Relaxed point defects in Lu2ZrO5 (Cmcm)

Each is one defect in a periodic cell, named by the atoms that it adds and removes. Nearby atoms may have rearranged, and its site needn't be the most stable one. Unless it was free, the lattice is the bulk crystal's, which may come from another functional.

N in place of one O atom (Lu20NO49Zr10, atomic moments summing to 0.7 μB), loosely relaxed in r2SCAN:
80
Lattice="0 0 -10.7724 0 10.9372 0 10.1484 5.4686 0" pbc="T T T"
Lu 0.002 1.503 -10.094
Lu 2.034 7.002 -10.087
Lu 6.096 6.993 -10.082
Lu 4.06 12.463 -10.081
Lu 8.12 12.468 -10.087
O 2.024 2.259 -9.893
O 0.003 7.708 -9.886
O 4.064 7.713 -9.889
O 8.13 7.725 -9.893
O 6.091 13.182 -9.889
O 2.06 4.949 -9.509
O 6.096 4.937 -9.499
O 0.006 10.394 -9.503
O 4.063 10.406 -9.498
O 8.094 10.418 -9.508
N 0.004 2.81 -8.082
O 4.089 2.759 -8.081
Zr 2.088 3.525 -8.082
Zr 6.102 3.493 -8.082
O 6.067 8.225 -8.081
O 2.031 8.259 -8.081
Zr 0.002 8.957 -8.082
Zr 4.054 8.96 -8.082
Zr 8.068 8.993 -8.082
O 8.123 13.725 -8.081
O 2.064 4.949 -6.654
O 6.096 4.936 -6.664
O 0.005 10.393 -6.66
O 4.063 10.406 -6.665
O 8.092 10.417 -6.655
O 2.024 2.258 -6.271
O 0.003 7.709 -6.277
O 4.064 7.715 -6.274
O 8.13 7.726 -6.271
O 6.091 13.183 -6.274
Lu 0.002 1.504 -6.07
Lu 2.035 7.001 -6.076
Lu 6.095 6.992 -6.081
Lu 4.061 12.463 -6.082
Lu 8.12 12.468 -6.076
Lu 2.035 3.943 -4.688
Lu 6.094 3.942 -4.691
Lu 0.003 9.402 -4.69
Lu 4.064 9.411 -4.692
Lu 8.123 9.409 -4.689
O 0.005 3.218 -4.49
O 4.065 3.224 -4.494
O 2.035 8.695 -4.493
O 6.093 8.691 -4.494
O 8.122 14.161 -4.492
O 0.003 0.521 -4.111
O 2.03 5.999 -4.11
O 6.094 5.996 -4.111
O 4.062 11.466 -4.113
O 8.127 11.466 -4.11
Zr 0.005 1.977 -2.695
O 2.033 2.673 -2.696
Zr 2.036 7.441 -2.695
Zr 6.093 7.438 -2.694
O 0.005 8.138 -2.696
O 4.065 8.14 -2.696
O 8.124 8.141 -2.695
Zr 4.064 12.908 -2.695
Zr 8.123 12.908 -2.695
O 6.092 13.606 -2.695
O 0.001 0.519 -1.282
O 2.031 5.999 -1.281
O 6.092 5.996 -1.279
O 4.062 11.465 -1.278
O 8.127 11.465 -1.28
O 0.004 3.218 -0.902
O 4.065 3.224 -0.897
O 2.035 8.696 -0.898
O 6.093 8.693 -0.897
O 8.122 14.161 -0.898
Lu 2.034 3.942 -0.704
Lu 6.094 3.941 -0.699
Lu 0.003 9.402 -0.7
Lu 4.064 9.41 -0.698
Lu 8.123 9.409 -0.702

N in place of one O atom (Lu20NO49Zr10, charge +3, atomic moments summing to 1.5 μB), loosely relaxed in r2SCAN:
80
Lattice="0 0 -10.7724 0 10.9372 0 10.1484 5.4686 0" pbc="T T T"
Lu 2.049 7.003 -10.063
Lu 6.065 6.998 -10.076
Lu 4.085 12.466 -10.075
Lu 8.099 12.467 -10.061
Lu 0.002 1.619 -9.886
O 2.041 2.254 -9.862
O 4.05 7.729 -9.872
O 8.109 7.721 -9.862
O 6.099 13.198 -9.873
O 10.147 13.216 -9.869
O 0.001 10.464 -9.615
O 2.054 4.956 -9.484
O 6.086 4.953 -9.504
O 4.068 10.421 -9.504
O 8.097 10.421 -9.484
O 0.002 2.784 -8.067
O 4.08 2.816 -8.077
Zr 2.127 3.531 -8.076
Zr 6.104 3.531 -8.08
O 1.996 8.317 -8.082
O 6.07 8.282 -8.077
Zr 0.001 9.026 -8.091
Zr 4.046 8.998 -8.081
Zr 8.024 8.996 -8.076
O 8.154 13.786 -8.081
O 2.075 4.954 -6.668
O 6.095 4.952 -6.653
O 4.058 10.421 -6.655
O 8.081 10.419 -6.669
O 0.002 10.459 -6.565
O 2.039 2.257 -6.283
O 0.001 7.731 -6.313
O 4.054 7.731 -6.287
O 8.112 7.722 -6.284
O 6.097 13.199 -6.287
Lu 0.002 1.614 -6.244
Lu 2.058 7.001 -6.103
Lu 6.067 6.997 -6.079
Lu 4.085 12.465 -6.081
Lu 8.092 12.464 -6.104
Lu 0 9.23 -4.751
Lu 2.093 3.964 -4.727
Lu 6.099 3.954 -4.691
Lu 4.05 9.423 -4.693
Lu 8.059 9.426 -4.727
O 0.003 3.124 -4.538
O 4.073 3.232 -4.49
O 2.03 8.672 -4.497
O 6.077 8.7 -4.49
O 8.12 14.136 -4.497
O 2.013 5.992 -4.132
O 6.135 6.013 -4.104
O 4.011 11.482 -4.106
O 8.134 11.456 -4.132
N 10.146 5.667 -3.362
Zr 0.002 2.34 -2.686
O 2.003 2.786 -2.689
Zr 2.045 7.4 -2.693
Zr 6.053 7.45 -2.691
O 0 8.098 -2.701
O 4.058 8.124 -2.693
O 8.148 8.253 -2.69
Zr 4.097 12.917 -2.691
Zr 8.105 12.865 -2.693
O 6.091 13.59 -2.693
O 10.13 5.672 -2.058
O 2.011 5.985 -1.259
O 6.144 6.013 -1.279
O 4.002 11.481 -1.278
O 8.138 11.451 -1.258
O 4.071 3.233 -0.892
O 2.029 8.674 -0.899
O 6.078 8.702 -0.892
O 8.118 14.139 -0.898
O 0.001 3.104 -0.823
Lu 6.099 3.954 -0.695
Lu 4.049 9.422 -0.694
Lu 8.06 9.423 -0.65
Lu 10.147 14.72 -0.666
Lu 2.089 3.957 -0.649

N in place of one O atom (Lu20NO49Zr10, charge +2, atomic moments summing to 0.7 μB), loosely relaxed in r2SCAN:
80
Lattice="0 0 -10.7724 0 10.9372 0 10.1484 5.4686 0" pbc="T T T"
Lu 2.033 7.005 -10.067
Lu 6.063 6.998 -10.076
Lu 4.088 12.465 -10.075
Lu 8.116 12.47 -10.067
Lu 0.001 1.618 -9.901
O 4.045 7.725 -9.874
O -0.001 7.759 -9.872
O 6.105 13.194 -9.874
O 2.048 2.248 -9.849
O 8.102 7.715 -9.85
O 0 10.465 -9.615
O 2.038 4.953 -9.485
O 6.081 4.951 -9.504
O 4.071 10.419 -9.504
O 8.109 10.419 -9.484
O 0.002 2.776 -8.059
O 4.083 2.821 -8.077
Zr 2.12 3.529 -8.072
Zr 6.107 3.527 -8.079
O 2.003 8.321 -8.086
O 6.067 8.287 -8.077
Zr 0 9.025 -8.086
Zr 4.042 8.994 -8.08
Zr 8.029 8.994 -8.073
O 8.146 13.789 -8.085
O 2.073 4.955 -6.669
O 6.095 4.952 -6.653
O 4.057 10.42 -6.654
O 8.08 10.419 -6.668
O 0.001 10.46 -6.568
O 2.046 2.251 -6.289
O 0 7.732 -6.332
O 4.047 7.726 -6.289
O 8.107 7.716 -6.289
O 6.103 13.195 -6.289
Lu 0.003 1.61 -6.209
Lu 2.038 7.006 -6.099
Lu 6.063 6.998 -6.079
Lu 4.088 12.467 -6.08
Lu 8.112 12.469 -6.1
Lu 6.101 3.949 -4.691
Lu 2.079 3.959 -4.723
Lu -0.001 9.27 -4.703
Lu 4.048 9.418 -4.692
Lu 8.071 9.422 -4.723
O 0.002 3.148 -4.559
O 4.072 3.232 -4.495
O 2.033 8.664 -4.491
O 6.077 8.701 -4.494
O 8.116 14.129 -4.492
O 2.014 5.988 -4.129
O 6.128 6.011 -4.105
O 4.02 11.48 -4.106
O 8.136 11.453 -4.13
N 0.001 0.254 -3.407
Zr 0.001 2.275 -2.704
O 2.013 2.791 -2.694
Zr 2.045 7.398 -2.693
Zr 6.068 7.452 -2.691
O 0 8.07 -2.694
O 4.064 8.119 -2.69
O 8.137 8.257 -2.693
Zr 4.082 12.921 -2.692
Zr 8.106 12.864 -2.694
O 6.085 13.587 -2.69
O 0.001 0.247 -2.032
O 2.012 5.979 -1.259
O 6.137 6.012 -1.278
O 8.138 11.446 -1.259
O 4.01 11.481 -1.278
O 4.066 3.233 -0.886
O 2.029 8.673 -0.902
O 6.081 8.703 -0.887
O 8.119 14.139 -0.902
O 0 3.093 -0.803
Lu 2.066 3.943 -0.655
Lu 6.099 3.951 -0.696
Lu -0.001 9.304 -0.705
Lu 4.049 9.42 -0.694
Lu 8.08 9.411 -0.655

N in place of one O atom (Lu20NO49Zr10, charge +1, atomic moments summing to 1.5 μB), loosely relaxed in r2SCAN:
80
Lattice="0 0 -10.7724 0 10.9372 0 10.1484 5.4686 0" pbc="T T T"
Lu 2.04 6.992 -10.077
Lu 6.096 6.988 -10.085
Lu 4.062 12.455 -10.069
Lu 8.114 12.458 -10.082
Lu 0.007 1.525 -10.049
O 2.033 2.245 -9.867
O 0.002 7.707 -9.881
O 4.068 7.706 -9.886
O 8.126 7.71 -9.886
O 6.088 13.176 -9.874
O 2.035 4.94 -9.484
O 6.093 4.935 -9.497
O 0.002 10.404 -9.496
O 4.058 10.399 -9.5
O 8.118 10.402 -9.514
O 4.049 2.788 -8.061
Zr 2.038 3.507 -8.076
Zr 6.089 3.492 -8.082
O 2.025 8.251 -8.085
O 6.085 8.262 -8.088
O 10.147 8.259 -8.083
Zr 0 8.944 -8.098
Zr 4.054 8.962 -8.086
Zr 8.098 8.967 -8.104
O 8.122 13.724 -8.083
O 6.096 4.93 -6.663
O 4.043 10.407 -6.665
O 8.095 10.42 -6.685
O 10.143 15.878 -6.677
O 2.045 4.935 -6.64
O 4.047 7.711 -6.282
O 8.103 7.715 -6.293
O 0.001 7.752 -6.261
O 6.091 13.174 -6.275
O 1.999 2.261 -6.232
Lu 10.12 6.957 -6.183
Lu 2.023 7.001 -6.076
Lu 6.071 6.981 -6.097
Lu 4.061 12.456 -6.083
Lu 8.123 12.478 -6.086
Lu 6.121 3.941 -4.694
Lu 2.158 3.958 -4.671
Lu 0.003 9.436 -4.69
Lu 4.031 9.411 -4.697
Lu 7.984 9.443 -4.744
N 10.135 8.771 -4.551
O 4.104 3.214 -4.486
O 2.016 8.694 -4.486
O 6.045 8.675 -4.502
O 8.139 14.165 -4.492
O 0.001 0.629 -4.16
O 2.034 5.994 -4.104
O 6.108 5.996 -4.12
O 4.057 11.465 -4.111
O 8.12 11.467 -4.121
O 2.043 2.67 -2.691
Zr 2.033 7.439 -2.681
Zr 6.092 7.428 -2.699
O 4.066 8.122 -2.695
O 0.006 8.159 -2.693
O 8.178 8.17 -2.75
Zr 4.09 12.887 -2.675
Zr 8.131 12.907 -2.689
O 6.105 13.6 -2.692
Zr 0.046 1.936 -2.609
O 0.028 0.504 -1.269
O 2.029 5.99 -1.273
O 6.111 5.991 -1.286
O 4.07 11.453 -1.269
O 8.139 11.46 -1.283
O 0.018 3.207 -0.878
O 4.069 3.213 -0.889
O 2.039 8.686 -0.889
O 6.113 8.683 -0.916
O 8.124 14.151 -0.889
Lu 2.052 3.941 -0.678
Lu 6.097 3.935 -0.69
Lu 0.005 9.378 -0.681
Lu 4.076 9.395 -0.694
Lu 8.131 9.408 -0.706

One interstitial Co atom (CoLu20O50Zr10, charge +3, atomic moments summing to 2 μB), loosely relaxed in r2SCAN:
81
Lattice="0 0 -10.7724 0 10.9372 0 10.1484 5.4686 0" pbc="T T T"
Lu 2.027 6.994 -10.08
Lu 6.067 6.994 -10.08
Lu 8.134 12.462 -10.08
Lu 10.086 7.098 -9.978
Lu 4.12 12.568 -9.977
O 2.029 2.169 -9.889
O 8.073 7.707 -9.86
O -0.001 7.792 -9.929
O 4.054 7.792 -9.928
O 6.13 13.179 -9.858
O 0.561 10.453 -9.619
O 3.495 10.454 -9.619
O 2.028 4.922 -9.508
O 6.089 4.944 -9.503
O 8.118 10.411 -9.504
O 4.062 2.809 -8.072
Zr 2.028 3.52 -8.051
Zr 6.13 3.533 -8.06
O 2.03 8.195 -8.085
O 6.044 8.327 -8.1
O 10.145 8.274 -8.073
Zr 0.048 8.96 -8.07
Zr 4.01 8.961 -8.07
Zr 8.077 9.001 -8.061
O 8.163 13.797 -8.099
O 2.028 4.939 -6.659
O 4.091 10.44 -6.726
O 10.118 15.907 -6.725
O 6.085 4.949 -6.648
O 8.122 10.416 -6.649
O 2.031 2.253 -6.263
O 0.012 7.748 -6.336
O 4.047 7.748 -6.336
O 8.115 7.722 -6.286
O 6.095 13.192 -6.286
Lu 2.028 6.992 -6.089
Lu 6.09 7.004 -6.091
Lu 10.141 7.002 -6.066
Lu 4.071 12.474 -6.067
Lu 8.119 12.471 -6.091
Lu 2.029 3.946 -4.69
Lu 6.091 3.932 -4.687
Lu 4.073 9.404 -4.715
Lu 8.12 9.4 -4.688
Lu 10.141 14.87 -4.713
O 2.033 8.686 -4.517
O 6.095 8.682 -4.494
O 8.116 14.15 -4.494
O 0.013 3.187 -4.444
O 4.048 3.19 -4.443
O 2.03 5.999 -4.121
O 6.085 5.988 -4.129
O 10.118 5.967 -4.053
O 4.091 11.437 -4.054
O 8.126 11.456 -4.13
Zr 0.049 1.977 -2.709
O 2.03 2.742 -2.695
Zr 2.03 7.418 -2.729
Zr 6.13 7.405 -2.719
O 4.062 8.131 -2.709
O 8.163 8.078 -2.679
Zr 4.012 12.915 -2.709
Zr 8.079 12.873 -2.719
O 6.046 13.548 -2.679
O 10.146 13.6 -2.708
O 2.03 6.014 -1.272
O 6.087 5.996 -1.275
O 8.119 11.463 -1.275
O 0.565 0.484 -1.161
O 3.497 11.422 -1.16
O 0.002 3.145 -0.85
O 6.13 8.699 -0.921
O 2.03 8.762 -0.892
O 8.075 14.167 -0.922
O 4.056 3.146 -0.85
Lu 4.119 9.306 -0.803
Lu 10.089 14.776 -0.802
Lu 2.029 3.943 -0.7
Lu 6.068 3.946 -0.7
Lu 8.136 9.412 -0.7
Co 2.03 10.941 -0.002

One interstitial Co atom (CoLu20O50Zr10, charge +1, atomic moments summing to 2 μB), loosely relaxed in r2SCAN:
81
Lattice="0 0 -10.7724 0 10.9372 0 10.1484 5.4686 0" pbc="T T T"
Lu 2.049 7.013 -10.08
Lu 6.068 7.015 -10.082
Lu 10.133 7.007 -10.091
Lu 4.059 12.448 -10.112
Lu 8.134 12.479 -10.09
O 2.025 2.272 -9.887
O 0.009 7.714 -9.873
O 8.109 7.715 -9.874
O 4.058 7.763 -9.915
O 6.092 13.21 -9.887
O 4.057 10.417 -9.513
O 8.133 10.424 -9.504
O 10.132 15.891 -9.505
O 2.4 4.962 -9.428
O 5.721 4.965 -9.429
O 4.057 2.611 -8.094
O 0.004 2.829 -8.083
Zr 2.048 3.402 -8.081
Zr 6.065 3.404 -8.082
O 2.034 8.281 -8.082
O 6.083 8.283 -8.082
Zr 0.007 8.986 -8.084
Zr 4.058 8.991 -8.092
Zr 8.11 8.987 -8.084
O 8.111 13.772 -8.083
Co 4.058 5.304 -7.998
O 2.354 4.963 -6.721
O 5.76 4.967 -6.721
O 8.128 10.423 -6.661
O 10.137 15.891 -6.661
O 4.057 10.396 -6.649
O 2.031 2.267 -6.281
O 4.059 7.694 -6.299
O 8.12 7.721 -6.29
O 6.085 13.205 -6.282
O 10.146 13.188 -6.292
Lu 2.026 7.016 -6.073
Lu 6.092 7.019 -6.072
Lu 10.14 7.007 -6.074
Lu 4.058 12.437 -6.064
Lu 8.127 12.477 -6.075
Lu 2.051 3.948 -4.69
Lu 6.064 3.949 -4.692
Lu 4.057 9.396 -4.683
Lu 8.12 9.429 -4.69
Lu 10.145 14.897 -4.69
O 0.01 3.246 -4.512
O 4.058 3.203 -4.493
O 2.024 8.684 -4.495
O 6.091 8.686 -4.494
O 8.106 14.183 -4.512
O 0.014 0.549 -4.11
O 1.967 5.994 -4.125
O 6.149 5.996 -4.125
O 4.056 11.447 -4.103
O 8.101 11.487 -4.111
Zr 0.007 1.992 -2.695
O 2.037 2.715 -2.695
Zr 2.007 7.434 -2.693
Zr 6.11 7.436 -2.692
O 4.057 8.102 -2.699
O 8.132 8.159 -2.697
Zr 4.058 12.908 -2.7
Zr 8.109 12.93 -2.695
O 10.133 13.627 -2.697
O 6.079 13.653 -2.696
O 0.013 0.548 -1.282
O 1.972 5.997 -1.259
O 6.143 5.998 -1.259
O 4.056 11.46 -1.297
O 8.102 11.486 -1.281
O 0.01 3.246 -0.879
O 4.058 3.211 -0.911
O 2.024 8.69 -0.905
O 6.092 8.692 -0.906
O 8.106 14.183 -0.879
Lu 2.054 3.951 -0.698
Lu 6.062 3.951 -0.697
Lu 4.057 9.409 -0.722
Lu 8.119 9.427 -0.702
Lu 10.146 14.894 -0.702

One interstitial Co atom (CoLu20O50Zr10, charge -1), loosely relaxed in r2SCAN:
81
Lattice="0 0 -10.7724 0 10.9372 0 10.1484 5.4686 0" pbc="T T T"
Lu 2.026 6.997 -10.099
Lu 6.071 7.028 -10.071
Lu 10.146 7.05 -10.096
Lu 4.056 12.519 -10.099
Lu 8.133 12.495 -10.071
O 2.028 2.301 -9.944
O 0.004 7.728 -9.902
O 4.05 7.727 -9.902
O 8.108 7.737 -9.899
O 6.096 13.206 -9.898
O 2.027 4.933 -9.508
O 6.114 4.96 -9.506
O 8.094 10.427 -9.506
O 0.124 10.47 -9.478
O 3.935 10.473 -9.477
Co 2.03 10.416 -9.357
O 4.068 2.806 -8.098
Zr 2.029 3.485 -8.097
Zr 6.131 3.507 -8.089
O 6.074 8.272 -8.093
O 10.14 8.272 -8.096
Zr 0.201 8.929 -8.064
Zr 3.857 8.932 -8.064
Zr 8.077 8.974 -8.089
O 8.133 13.741 -8.09
O 2.029 7.835 -7.992
O 6.089 4.954 -6.672
O 8.119 10.42 -6.672
O 2.03 4.871 -6.645
O 4.114 10.371 -6.639
O 10.095 15.837 -6.64
O 2.032 2.205 -6.289
O 8.119 7.717 -6.293
O 6.091 13.189 -6.294
O 0.021 7.69 -6.239
O 4.039 7.69 -6.24
Lu 6.076 7.017 -6.105
Lu 10.147 6.959 -6.121
Lu 4.066 12.431 -6.121
Lu 8.133 12.484 -6.105
Lu 2.031 6.9 -6.018
Lu 2.029 3.865 -4.695
Lu 6.087 3.949 -4.71
Lu 4.06 9.391 -4.692
Lu 8.123 9.415 -4.711
Lu 10.146 14.86 -4.692
O 4.072 3.199 -4.509
O 2.029 8.656 -4.49
O 6.098 8.699 -4.5
O 10.137 8.665 -4.51
O 8.11 14.166 -4.501
O 0.013 0.519 -4.12
O 2.029 5.895 -4.069
O 6.087 6.004 -4.121
O 4.048 11.457 -4.121
O 8.122 11.471 -4.12
O 2.029 2.63 -2.698
Zr 2.03 7.403 -2.719
Zr 6.081 7.446 -2.697
Zr 10.128 7.431 -2.708
O 4.066 8.117 -2.711
O 8.109 8.154 -2.7
Zr 4.08 12.899 -2.708
Zr 8.127 12.914 -2.698
O 6.098 13.622 -2.701
O 10.14 13.586 -2.711
O 2.029 5.979 -1.285
O 6.093 6.014 -1.277
O 10.082 6.007 -1.28
O 4.12 11.474 -1.281
O 8.115 11.482 -1.277
O 2.027 8.632 -1.016
O 4.07 3.248 -0.926
O 6.062 8.718 -0.898
O 10.135 8.717 -0.925
O 8.141 14.185 -0.898
Lu 2.028 3.946 -0.726
Lu 6.107 3.96 -0.706
Lu 0.055 9.418 -0.684
Lu 3.997 9.416 -0.682
Lu 8.096 9.429 -0.706

One interstitial Co atom (CoLu20O50Zr10, charge -3), loosely relaxed in r2SCAN:
81
Lattice="0 0 -10.7724 0 10.9372 0 10.1484 5.4686 0" pbc="T T T"
Lu 2.062 6.945 -10.103
Lu 8.123 12.498 -10.06
Lu 10.139 6.941 -10.049
Lu 6.05 7.039 -10.036
O 4.032 7.719 -9.983
Lu 4.023 12.374 -9.997
O 2.006 2.264 -9.945
O 0.023 7.72 -9.947
O 8.144 7.738 -9.949
O 6.058 13.182 -9.904
O 4.459 10.359 -9.593
O 9.835 15.841 -9.577
O 2.024 4.891 -9.506
O 6.045 4.952 -9.515
O 8.122 10.43 -9.507
O 4.065 2.848 -8.094
Zr 2.027 3.426 -8.093
Zr 6.104 3.508 -8.094
O 2.02 7.891 -8.128
O 6.252 8.09 -8.098
O 10.12 8.228 -8.076
Zr 0.237 9.014 -8.124
Zr 8.087 8.957 -8.093
O 8.067 13.693 -8.1
Zr 3.666 9.417 -7.963
Co 1.79 10.87 -7.386
O 2.021 4.886 -6.671
O 6.065 4.973 -6.684
O 8.212 10.429 -6.673
O 10.059 15.969 -6.671
O 4.808 10.346 -6.534
O 1.996 2.191 -6.27
O 0.011 7.768 -6.283
O 3.995 7.789 -6.256
O 6.07 13.205 -6.288
O 8.086 7.765 -6.214
Lu 4.056 12.31 -6.194
Lu 2.033 6.965 -6.1
Lu 6.018 7.06 -6.146
Lu 8.121 12.502 -6.147
Lu 10.083 7.054 -6.018
Lu 2.042 3.912 -4.709
Lu 6.058 3.938 -4.737
Lu 0.02 9.419 -4.733
Lu 4.067 9.396 -4.701
Lu 8.09 9.436 -4.703
O 4.051 3.21 -4.503
O 10.135 8.731 -4.46
O 8.113 14.191 -4.515
O 2.015 8.657 -4.439
O 6.092 8.684 -4.44
O 2.023 5.957 -4.114
O 6.054 5.988 -4.137
O 10.09 5.998 -4.085
O 3.954 11.459 -4.128
O 8.075 11.495 -4.143
O 2.019 2.66 -2.707
Zr 2.023 7.424 -2.7
Zr 6.095 7.404 -2.701
Zr 10.14 7.446 -2.673
O 4.062 8.087 -2.699
O 8.124 8.125 -2.698
Zr 4.037 12.884 -2.705
Zr 8.097 12.917 -2.717
O 6.07 13.588 -2.72
O 10.121 13.591 -2.716
O 0.073 0.525 -1.278
O 2.01 5.95 -1.316
O 6.111 5.976 -1.282
O 3.97 11.46 -1.276
O 8.119 11.477 -1.295
O 4.048 3.216 -0.92
O 2.016 8.695 -0.941
O 6.109 8.69 -0.944
O 10.139 8.703 -0.918
O 8.085 14.164 -0.928
Lu 2.026 3.906 -0.702
Lu 6.055 3.932 -0.687
Lu 4.082 9.371 -0.698
Lu 8.118 9.415 -0.691
Lu 10.121 14.857 -0.721

One interstitial Co atom (CoLu20O50Zr10, charge -2, atomic moments summing to 0.8 μB), loosely relaxed in r2SCAN:
81
Lattice="0 0 -10.7724 0 10.9372 0 10.1484 5.4686 0" pbc="T T T"
Lu 0.001 1.573 -10.116
Lu 2.029 6.976 -10.105
Lu 6.064 7.045 -10.051
Lu 4.057 12.511 -10.119
Lu 8.14 12.512 -10.049
O 2.029 2.297 -9.941
O 0.016 7.748 -9.897
O 8.116 7.746 -9.921
O 4.039 7.75 -9.898
O 6.088 13.217 -9.92
O 2.029 4.912 -9.514
O 6.105 4.967 -9.505
O 8.104 10.434 -9.504
O 0.079 10.479 -9.497
O 3.968 10.481 -9.498
Co 2.025 10.452 -9.296
O 4.065 2.784 -8.101
Zr 2.03 3.467 -8.095
Zr 6.126 3.502 -8.09
O 6.137 8.229 -8.09
O 10.143 8.255 -8.1
Zr 0.337 8.977 -8.059
Zr 3.724 8.975 -8.06
Zr 8.082 8.97 -8.089
O 8.067 13.695 -8.089
O 2.031 7.672 -8.004
O 6.073 4.963 -6.676
O 8.136 10.429 -6.676
O 2.029 4.849 -6.638
O 4.238 10.368 -6.622
O 9.965 15.833 -6.621
O 2.03 2.19 -6.281
O 8.126 7.726 -6.273
O 6.082 13.199 -6.273
O 0.036 7.7 -6.225
O 4.021 7.7 -6.225
Lu 10.14 6.938 -6.131
Lu 6.065 7.035 -6.127
Lu 4.071 12.412 -6.13
Lu 8.139 12.502 -6.127
Lu 2.028 6.879 -6.007
Lu 2.029 3.847 -4.694
Lu 6.086 3.958 -4.719
Lu 4.068 9.391 -4.698
Lu 8.121 9.425 -4.719
Lu 10.139 14.859 -4.696
O 4.075 3.205 -4.508
O 2.029 8.661 -4.478
O 6.101 8.705 -4.494
O 10.132 8.67 -4.51
O 8.106 14.172 -4.494
O 0.036 0.522 -4.122
O 2.03 5.877 -4.057
O 6.09 6.013 -4.122
O 4.026 11.46 -4.122
O 8.12 11.48 -4.121
O 2.029 2.622 -2.698
Zr 2.03 7.404 -2.722
Zr 6.078 7.449 -2.697
Zr 10.121 7.436 -2.716
O 4.067 8.113 -2.709
O 8.104 8.164 -2.7
Zr 4.088 12.906 -2.716
Zr 8.13 12.917 -2.696
O 6.104 13.633 -2.701
O 10.141 13.581 -2.708
O 2.027 5.966 -1.295
O 6.091 6.023 -1.274
O 10.043 6.011 -1.304
O 4.162 11.478 -1.305
O 8.115 11.491 -1.273
O 2.029 8.619 -1.016
O 4.07 3.256 -0.937
O 6.06 8.729 -0.898
O 10.135 8.724 -0.936
O 8.146 14.196 -0.896
Lu 2.028 3.942 -0.73
Lu 6.109 3.969 -0.701
Lu 0.069 9.43 -0.67
Lu 3.99 9.427 -0.672
Lu 8.094 9.438 -0.7

One interstitial Co atom (CoLu20O50Zr10, atomic moments summing to 1.1 μB), loosely relaxed in r2SCAN:
81
Lattice="0 0 -10.7724 0 10.9372 0 10.1484 5.4686 0" pbc="T T T"
Lu 2.025 6.983 -10.095
Lu 6.069 7.018 -10.078
Lu 10.139 7.064 -10.117
Lu 4.066 12.535 -10.118
Lu 8.133 12.484 -10.077
O 2.029 2.307 -9.941
O 8.101 7.728 -9.897
O 0.011 7.754 -9.9
O 4.041 7.756 -9.9
O 6.103 13.199 -9.897
O 2.026 4.937 -9.51
O 6.103 4.953 -9.506
O 8.102 10.42 -9.506
O 0.185 10.466 -9.471
O 3.865 10.469 -9.471
Co 2.025 10.494 -9.29
O 4.065 2.799 -8.101
Zr 2.028 3.493 -8.095
Zr 6.116 3.503 -8.089
O 6.064 8.268 -8.089
O 10.142 8.266 -8.101
Zr 8.091 8.969 -8.09
O 8.141 13.737 -8.087
O 2.029 7.916 -8.002
Zr 0.123 8.891 -8.037
Zr 3.935 8.893 -8.037
O 6.097 4.941 -6.671
O 4.086 10.368 -6.658
O 8.112 10.408 -6.671
O 10.123 15.836 -6.658
O 2.03 4.884 -6.647
O 2.031 2.207 -6.299
O 8.121 7.71 -6.298
O 6.088 13.18 -6.298
O 0.009 7.68 -6.248
O 4.051 7.681 -6.249
Lu -0.001 1.497 -6.113
Lu 6.094 6.996 -6.092
Lu 4.064 12.435 -6.112
Lu 8.115 12.463 -6.093
Lu 2.03 6.911 -6.023
Lu 2.03 3.879 -4.695
Lu 6.089 3.939 -4.708
Lu 4.062 9.391 -4.69
Lu 8.123 9.406 -4.708
Lu 10.145 14.861 -4.69
O 4.069 3.196 -4.511
O 2.03 8.658 -4.494
O 6.095 8.688 -4.503
O 10.141 8.663 -4.512
O 8.114 14.155 -4.504
O 0.011 0.513 -4.124
O 2.028 5.918 -4.068
O 6.091 5.994 -4.117
O 4.049 11.45 -4.124
O 8.119 11.461 -4.117
O 2.03 2.632 -2.701
Zr 2.03 7.419 -2.709
Zr 6.091 7.439 -2.702
Zr 10.132 7.428 -2.715
O 4.064 8.138 -2.699
O 8.111 8.147 -2.703
Zr 4.077 12.897 -2.715
Zr 8.117 12.907 -2.702
O 6.096 13.615 -2.703
O 10.142 13.607 -2.699
O 2.029 5.994 -1.281
O 6.08 6.012 -1.277
O 10.069 6.001 -1.28
O 4.137 11.469 -1.28
O 8.127 11.481 -1.277
O 2.029 8.666 -0.97
O 4.066 3.243 -0.926
O 6.076 8.71 -0.9
O 10.139 8.71 -0.926
O 8.129 14.178 -0.899
Lu 2.027 3.951 -0.733
Lu 6.101 3.959 -0.71
Lu 0.018 9.41 -0.722
Lu 4.039 9.41 -0.723
Lu 8.104 9.428 -0.71
